Relaxed structures from a DFT study of Ga on Si's site at the 90° Shockley partial in Si (Fd-3m)

They can include metastable forms and reference structures, such as a clean host or a free molecule. Learned potentials proposed many of the starting structures, and made any amorphous part.

The defect in the dipole's cell (GaSi575, charge -1), relaxed in r2SCAN:
576
Lattice="18.8602 -18.9094 0.0129 21.0645 18.9094 -0.0214 0 0 15.3992" pbc="T T T"
Si 19.64 -16.151 0.018
Si 21.827 -15.35 0.019
Si 15.07 -13.002 0.015
Si 21.737 -12.994 0.014
Si 17.29 -12.205 0.017
Si 23.921 -12.165 0.012
Si 10.549 -9.87 0.018
Si 17.262 -9.839 0.013
Si 23.896 -9.825 0.009
Si 19.488 -9.053 0.012
Si 19.521 -6.692 0.012
Si 26.122 -6.709 0
Si 8.259 -5.885 0.01
Si 15.07 -5.897 0.006
Si 21.749 -5.902 0.009
Si 28.329 -5.943 0.023
Si 28.39 -3.607 0.031
Si 15.169 -3.531 0.005
Si 21.857 -3.542 0.01
Si 3.678 -2.757 0.02
Si 17.443 -2.757 0.006
Si 24.093 -2.754 0.002
Si 17.74 -0.407 0.014
Si 1.083 0.396 0.029
Si 19.979 0.397 -0.004
Si 20.262 2.747 0.007
Si 34.009 2.693 0.015
Si 7.341 2.79 0.001
Si 13.745 2.895 0.017
Si 29.339 3.425 0.036
Si 22.513 3.542 0.008
Si 36.217 3.541 0.003
Si 15.954 3.606 0.008
Si 29.362 5.822 0.022
Si 16.016 5.941 0.01
Si 22.619 5.901 0.005
Si 31.61 6.638 0.001
Si 18.226 6.712 0.004
Si 24.864 6.676 0.008
Si 24.892 9.043 0.004
Si 11.644 9.065 -0.009
Si 18.246 9.059 0.005
Si 13.849 9.831 0.025
Si 27.128 9.828 0.015
Si 20.455 9.851 -0.001
Si 20.419 12.207 -0.003
Si 27.102 12.204 0.002
Si 16.015 12.954 -0.011
Si 22.628 12.996 -0.005
Si 22.534 15.355 -0.007
Si 18.098 16.14 -0.013
Si 30.583 -2.86 0.13
Si 3.349 -0.398 0.08
Si 7.631 0.428 0.071
Si 13.822 12.164 0.058
Si 13.349 0.613 0.263
Ga 31.112 -0.579 0.659
Si 11.136 0.617 1.255
Si 33.347 -0.583 1.702
Si 11.72 -3.425 1.806
Si 10.58 2.868 1.76
Si 16.322 -16.148 1.941
Si 18.522 -15.347 1.943
Si 18.423 -12.99 1.938
Si 25.025 -12.96 1.923
Si 13.894 -12.26 1.938
Si 20.629 -12.199 1.937
Si 13.892 -9.867 1.93
Si 20.598 -9.842 1.934
Si 27.188 -9.819 1.907
Si 16.132 -9.064 1.939
Si 29.406 -9.092 1.927
Si 9.431 -9.043 1.943
Si 22.806 -9.042 1.935
Si 29.404 -6.772 1.932
Si 16.167 -6.688 1.941
Si 22.837 -6.691 1.933
Si 9.435 -6.639 1.931
Si 18.414 -5.908 1.938
Si 25.051 -5.908 1.925
Si 11.687 -5.825 1.869
Si 25.148 -3.555 1.929
Si 4.833 -3.534 1.949
Si 18.52 -3.544 1.941
Si 33.747 -2.874 1.935
Si 20.771 -2.752 1.931
Si 14.058 -2.702 1.909
Si 21.048 -0.4 1.914
Si 27.615 -0.418 1.9
Si 23.321 0.387 1.866
Si 37.708 0.4 1.912
Si 23.624 2.737 1.92
Si 4.076 2.76 1.934
Si 16.968 2.755 1.937
Si 32.723 3.372 1.932
Si 19.194 3.546 1.934
Si 25.919 3.485 1.916
Si 6.227 3.607 1.905
Si 12.713 3.731 1.921
Si 32.719 5.789 1.923
Si 19.298 5.902 1.929
Si 25.99 5.863 1.922
Si 12.736 6.038 1.931
Si 14.951 6.741 1.935
Si 21.522 6.697 1.928
Si 8.343 6.768 1.862
Si 28.266 9.027 1.938
Si 14.953 9.068 1.945
Si 21.554 9.058 1.927
Si 23.78 9.846 1.926
Si 17.152 9.852 1.929
Si 17.113 12.195 1.925
Si 23.754 12.211 1.923
Si 19.305 12.992 1.922
Si 25.978 13.009 1.926
Si 19.206 15.343 1.913
Si 21.393 16.144 1.915
Si 21.08 18.503 1.925
Si 31.595 -5.997 2.024
Si 27.364 -2.78 1.951
Si 7.057 -2.706 1.956
Si 14.53 -0.373 2.009
Si 4.48 0.414 2
Si 16.748 0.401 1.961
Si 30.366 2.65 2.041
Si 28.252 6.628 1.961
Si 31.571 -3.672 2.064
Si 6.793 -0.339 2.107
Si 29.792 0.36 2.364
Si 11.235 -0.342 3.462
Si 34.285 0.334 3.684
Si 9.47 3.684 3.695
Si 26.091 -9.067 3.839
Si 12.776 -9.033 3.847
Si 26.096 -6.739 3.85
Si 12.793 -6.633 3.825
Si 24.075 -2.76 3.849
Si 10.659 -2.649 3.754
Si 24.284 -0.405 3.834
Si 36.583 -0.413 3.798
Si 1.104 0.404 3.845
Si 26.499 0.366 3.782
Si 33.99 2.698 3.828
Si 13.686 2.783 3.827
Si 22.525 3.538 3.845
Si 36.21 3.531 3.836
Si 22.629 5.903 3.848
Si 9.451 6.009 3.764
Si 24.877 6.682 3.843
Si 18.236 9.04 3.85
Si 24.91 9.059 3.845
Si 20.41 12.196 3.847
Si 27.145 12.252 3.846
Si 22.618 12.986 3.846
Si 22.517 15.343 3.84
Si 18.105 16.145 3.84
Si 19.647 -16.147 3.868
Si 21.833 -15.343 3.87
Si 15.065 -13.013 3.858
Si 21.735 -12.992 3.862
Si 17.288 -12.215 3.861
Si 23.927 -12.194 3.857
Si 10.547 -9.873 3.864
Si 17.263 -9.85 3.859
Si 23.892 -9.85 3.855
Si 19.488 -9.061 3.858
Si 19.522 -6.701 3.857
Si 28.31 -6.033 3.852
Si 15.054 -5.871 3.864
Si 21.745 -5.906 3.856
Si 8.322 -5.804 3.864
Si 28.333 -3.725 3.861
Si 21.85 -3.55 3.853
Si 34.814 -3.615 3.874
Si 15.128 -3.494 3.87
Si 8.31 -3.389 3.854
Si 3.654 -2.766 3.864
Si 17.422 -2.744 3.867
Si 3.336 -0.405 3.87
Si 17.723 -0.394 3.922
Si 13.431 0.425 3.901
Si 19.994 0.395 3.872
Si 20.273 2.747 3.855
Si 26.987 2.694 3.879
Si 7.297 2.893 3.856
Si 15.903 3.554 3.857
Si 29.351 5.83 3.924
Si 15.993 5.906 3.859
Si 31.607 6.632 3.855
Si 18.209 6.689 3.853
Si 11.644 6.774 3.852
Si 11.639 9.094 3.858
Si 13.858 9.817 3.879
Si 20.444 9.84 3.851
Si 27.149 9.86 3.855
Si 13.841 12.138 3.907
Si 16.02 12.955 3.865
Si 30.464 -2.853 4.009
Si 29.32 3.436 3.98
Si 7.706 0.603 4.123
Si 29.888 -0.606 4.542
Si 9.909 0.608 5.123
Si 27.68 -0.613 5.534
Si 10.447 2.852 5.628
Si 11.71 -3.435 5.739
Si 33.418 -0.428 5.709
Si 37.712 0.395 5.712
Si 8.358 6.75 5.714
Si 21.112 18.511 5.748
Si 16.301 -16.157 5.787
Si 18.508 -15.358 5.793
Si 18.414 -12.999 5.79
Si 25.025 -12.944 5.796
Si 13.939 -12.209 5.783
Si 20.622 -12.209 5.789
Si 20.588 -9.853 5.786
Si 13.914 -9.833 5.771
Si 27.196 -9.826 5.759
Si 22.796 -9.06 5.78
Si 29.401 -9.061 5.793
Si 9.429 -9.048 5.79
Si 16.15 -9.05 5.782
Si 16.18 -6.682 5.778
Si 22.817 -6.714 5.782
Si 29.398 -6.739 5.799
Si 9.433 -6.647 5.786
Si 31.603 -5.995 5.838
Si 18.425 -5.907 5.781
Si 25.027 -5.944 5.775
Si 11.681 -5.833 5.763
Si 4.818 -3.551 5.78
Si 25.088 -3.609 5.779
Si 18.532 -3.548 5.78
Si 27.296 -2.897 5.768
Si 20.781 -2.752 5.78
Si 33.704 -2.793 5.779
Si 7.028 -2.709 5.771
Si 14.018 -2.696 5.818
Si 21.056 -0.402 5.794
Si 4.321 0.408 5.821
Si 16.589 0.406 5.846
Si 23.29 0.403 5.777
Si 16.955 2.748 5.784
Si 4.081 2.772 5.782
Si 23.598 2.752 5.783
Si 19.19 3.538 5.777
Si 25.872 3.526 5.779
Si 32.86 3.504 5.784
Si 6.237 3.631 5.8
Si 12.66 3.584 5.754
Si 12.704 5.929 5.762
Si 19.295 5.898 5.777
Si 25.971 5.893 5.781
Si 32.783 5.877 5.775
Si 14.917 6.694 5.785
Si 21.523 6.688 5.773
Si 28.225 6.673 5.813
Si 14.938 9.034 5.799
Si 21.554 9.049 5.773
Si 28.255 9.056 5.79
Si 17.145 9.816 5.778
Si 23.78 9.834 5.772
Si 17.12 12.157 5.774
Si 23.749 12.199 5.768
Si 19.305 12.988 5.772
Si 25.97 12.995 5.77
Si 19.215 15.345 5.765
Si 21.403 16.146 5.768
Si 31.574 -3.67 5.882
Si 6.529 -0.374 5.882
Si 14.266 -0.335 5.947
Si 30.634 2.679 5.883
Si 31.229 0.369 6.174
Si 9.816 -0.373 7.309
Si 26.758 0.33 7.54
Si 10.409 -2.681 7.596
Si 24.441 -0.409 7.643
Si 34.514 0.366 7.603
Si 9.466 3.677 7.587
Si 9.443 6 7.641
Si 19.644 -16.149 7.718
Si 21.831 -15.348 7.719
Si 15.071 -12.999 7.714
Si 21.74 -12.99 7.713
Si 17.292 -12.204 7.716
Si 23.924 -12.16 7.712
Si 10.548 -9.867 7.717
Si 17.262 -9.838 7.712
Si 23.901 -9.819 7.708
Si 12.784 -9.054 7.698
Si 19.488 -9.053 7.711
Si 26.108 -9.036 7.685
Si 12.814 -6.669 7.675
Si 19.52 -6.692 7.712
Si 26.13 -6.696 7.7
Si 8.259 -5.883 7.71
Si 15.069 -5.897 7.705
Si 21.747 -5.902 7.708
Si 28.342 -5.929 7.721
Si 28.386 -3.583 7.728
Si 34.805 -3.63 7.683
Si 8.186 -3.51 7.698
Si 15.168 -3.531 7.705
Si 21.852 -3.543 7.71
Si 3.681 -2.757 7.72
Si 17.441 -2.757 7.706
Si 24.085 -2.753 7.701
Si 17.736 -0.407 7.715
Si 36.727 -0.41 7.663
Si 1.093 0.398 7.731
Si 19.972 0.397 7.699
Si 20.258 2.747 7.707
Si 27.021 2.691 7.666
Si 34.015 2.702 7.714
Si 7.342 2.791 7.7
Si 13.745 2.893 7.716
Si 29.332 3.431 7.74
Si 22.508 3.543 7.707
Si 36.225 3.545 7.704
Si 15.955 3.603 7.707
Si 29.359 5.829 7.72
Si 16.017 5.937 7.709
Si 22.616 5.902 7.705
Si 31.608 6.641 7.699
Si 11.648 6.742 7.682
Si 18.227 6.71 7.704
Si 24.861 6.678 7.707
Si 24.891 9.046 7.704
Si 11.644 9.064 7.689
Si 18.248 9.056 7.706
Si 13.85 9.828 7.722
Si 20.456 9.849 7.699
Si 27.125 9.835 7.715
Si 20.421 12.205 7.696
Si 27.101 12.208 7.702
Si 16.02 12.944 7.688
Si 22.63 12.995 7.695
Si 22.537 15.354 7.693
Si 18.103 16.134 7.688
Si 30.602 -2.852 7.849
Si 3.356 -0.397 7.782
Si 7.632 0.428 7.77
Si 13.825 12.161 7.753
Si 13.35 0.612 7.963
Si 31.14 -0.607 8.358
Si 11.136 0.616 8.955
Si 33.342 -0.604 9.369
Si 11.72 -3.425 9.506
Si 10.58 2.868 9.459
Si 16.326 -16.148 9.641
Si 18.526 -15.346 9.643
Si 18.424 -12.989 9.638
Si 25.026 -12.959 9.622
Si 13.896 -12.258 9.638
Si 20.631 -12.198 9.636
Si 13.892 -9.865 9.63
Si 20.599 -9.842 9.633
Si 27.189 -9.818 9.606
Si 16.132 -9.064 9.639
Si 29.406 -9.094 9.625
Si 9.431 -9.042 9.643
Si 22.807 -9.042 9.634
Si 29.402 -6.774 9.632
Si 16.166 -6.688 9.641
Si 22.836 -6.691 9.632
Si 9.435 -6.637 9.63
Si 18.413 -5.908 9.638
Si 25.051 -5.908 9.625
Si 11.687 -5.824 9.569
Si 25.141 -3.556 9.627
Si 4.834 -3.534 9.649
Si 18.518 -3.544 9.641
Si 33.748 -2.895 9.629
Si 20.769 -2.752 9.632
Si 14.057 -2.702 9.609
Si 21.043 -0.4 9.616
Si 27.603 -0.427 9.578
Si 23.314 0.389 9.569
Si 37.716 0.401 9.612
Si 23.62 2.739 9.619
Si 4.079 2.761 9.633
Si 16.967 2.755 9.638
Si 32.731 3.38 9.631
Si 19.193 3.546 9.635
Si 25.914 3.489 9.615
Si 6.229 3.608 9.605
Si 12.713 3.73 9.621
Si 32.719 5.796 9.621
Si 19.297 5.901 9.631
Si 25.987 5.867 9.621
Si 12.736 6.037 9.63
Si 14.952 6.737 9.633
Si 21.521 6.697 9.63
Si 8.344 6.769 9.562
Si 28.264 9.033 9.636
Si 14.955 9.064 9.641
Si 21.554 9.057 9.628
Si 17.153 9.85 9.629
Si 23.78 9.846 9.627
Si 17.115 12.194 9.628
Si 23.754 12.211 9.624
Si 19.308 12.989 9.622
Si 25.978 13.01 9.628
Si 19.209 15.34 9.615
Si 21.396 16.143 9.615
Si 21.087 18.503 9.623
Si 31.595 -6.01 9.717
Si 27.358 -2.785 9.656
Si 7.058 -2.706 9.656
Si 14.529 -0.374 9.711
Si 4.486 0.415 9.701
Si 16.747 0.4 9.664
Si 30.378 2.644 9.725
Si 28.248 6.635 9.656
Si 31.573 -3.684 9.785
Si 6.797 -0.339 9.806
Si 29.799 0.334 10.009
Si 11.234 -0.342 11.163
Si 34.265 0.332 11.385
Si 9.47 3.684 11.395
Si 26.09 -9.068 11.539
Si 12.776 -9.033 11.547
Si 26.095 -6.741 11.55
Si 12.792 -6.633 11.525
Si 24.077 -2.759 11.549
Si 10.659 -2.649 11.454
Si 24.298 -0.404 11.526
Si 36.574 -0.415 11.48
Si 1.108 0.404 11.544
Si 26.518 0.366 11.481
Si 33.986 2.698 11.529
Si 13.686 2.783 11.528
Si 22.525 3.539 11.547
Si 36.209 3.529 11.535
Si 22.629 5.903 11.549
Si 9.451 6.008 11.463
Si 24.877 6.682 11.545
Si 24.91 9.059 11.546
Si 20.411 12.196 11.549
Si 27.145 12.252 11.547
Si 22.619 12.986 11.546
Si 22.518 15.342 11.541
Si 18.104 16.146 11.538
Si 19.649 -16.147 11.568
Si 21.834 -15.343 11.569
Si 15.064 -13.014 11.558
Si 21.735 -12.992 11.562
Si 17.287 -12.215 11.561
Si 23.927 -12.194 11.557
Si 10.547 -9.873 11.563
Si 17.263 -9.85 11.559
Si 23.892 -9.851 11.555
Si 19.488 -9.061 11.558
Si 19.522 -6.701 11.557
Si 28.31 -6.037 11.553
Si 15.054 -5.871 11.564
Si 21.746 -5.905 11.556
Si 8.322 -5.805 11.564
Si 28.334 -3.728 11.562
Si 34.809 -3.605 11.588
Si 15.128 -3.494 11.57
Si 21.851 -3.549 11.552
Si 8.311 -3.389 11.555
Si 3.655 -2.766 11.564
Si 17.422 -2.744 11.568
Si 3.339 -0.405 11.568
Si 17.724 -0.394 11.624
Si 13.431 0.425 11.602
Si 19.995 0.395 11.576
Si 20.273 2.747 11.556
Si 26.987 2.698 11.575
Si 7.297 2.892 11.556
Si 15.903 3.554 11.558
Si 29.352 5.828 11.608
Si 15.993 5.906 11.559
Si 31.608 6.632 11.555
Si 18.208 6.69 11.554
Si 11.644 6.773 11.551
Si 18.236 9.04 11.551
Si 11.639 9.093 11.557
Si 13.859 9.812 11.572
Si 20.444 9.84 11.552
Si 27.15 9.86 11.555
Si 13.842 12.131 11.603
Si 16.017 12.961 11.562
Si 30.469 -2.868 11.721
Si 29.321 3.436 11.668
Si 7.706 0.603 11.824
Si 29.919 -0.609 12.212
Si 9.909 0.608 12.824
Si 27.709 -0.619 13.223
Si 10.447 2.852 13.328
Si 11.71 -3.436 13.439
Si 33.399 -0.415 13.411
Si 37.704 0.395 13.401
Si 8.357 6.747 13.413
Si 21.107 18.511 13.439
Si 16.299 -16.157 13.486
Si 18.506 -15.359 13.491
Si 18.412 -13 13.489
Si 25.023 -12.945 13.495
Si 13.941 -12.207 13.483
Si 20.621 -12.209 13.488
Si 20.587 -9.853 13.486
Si 13.916 -9.832 13.47
Si 27.194 -9.83 13.459
Si 9.43 -9.05 13.49
Si 22.795 -9.061 13.479
Si 29.399 -9.065 13.492
Si 16.151 -9.048 13.482
Si 16.182 -6.681 13.478
Si 22.818 -6.714 13.481
Si 29.396 -6.744 13.501
Si 9.434 -6.648 13.486
Si 31.604 -6.009 13.531
Si 18.427 -5.906 13.481
Si 25.028 -5.944 13.475
Si 11.681 -5.833 13.464
Si 4.818 -3.552 13.48
Si 25.094 -3.608 13.477
Si 18.535 -3.547 13.48
Si 27.305 -2.901 13.473
Si 20.785 -2.751 13.48
Si 33.686 -2.782 13.486
Si 7.027 -2.709 13.471
Si 14.018 -2.696 13.519
Si 21.068 -0.402 13.492
Si 4.32 0.407 13.521
Si 16.589 0.407 13.546
Si 23.308 0.401 13.476
Si 16.955 2.749 13.485
Si 4.08 2.772 13.482
Si 23.603 2.751 13.481
Si 19.19 3.539 13.478
Si 25.877 3.524 13.481
Si 32.856 3.505 13.485
Si 6.236 3.629 13.5
Si 12.659 3.585 13.454
Si 12.704 5.93 13.462
Si 19.296 5.899 13.477
Si 25.974 5.891 13.48
Si 32.786 5.877 13.475
Si 14.916 6.697 13.485
Si 21.524 6.688 13.474
Si 28.23 6.663 13.51
Si 14.936 9.037 13.499
Si 21.554 9.049 13.474
Si 28.257 9.048 13.487
Si 17.143 9.821 13.477
Si 23.78 9.833 13.473
Si 17.116 12.163 13.475
Si 23.749 12.199 13.468
Si 19.302 12.99 13.471
Si 25.971 12.993 13.47
Si 19.212 15.348 13.467
Si 21.401 16.147 13.466
Si 31.569 -3.695 13.594
Si 6.528 -0.374 13.583
Si 14.266 -0.334 13.647
Si 30.632 2.686 13.559
Si 31.218 0.395 13.846
Si 9.815 -0.373 15.009
Si 26.789 0.326 15.243
Si 10.408 -2.682 15.296
Si 24.463 -0.411 15.343
Si 34.511 0.357 15.315
Si 9.465 3.677 15.287
Si 9.443 5.999 15.341
Si 12.785 -9.055 15.398
Si 26.101 -9.045 15.385
Si 12.815 -6.669 15.375
Si 34.797 -3.619 15.387
Si 8.185 -3.511 15.398
Si 36.723 -0.404 15.354
Si 27.03 2.688 15.366
Si 11.647 6.743 15.382
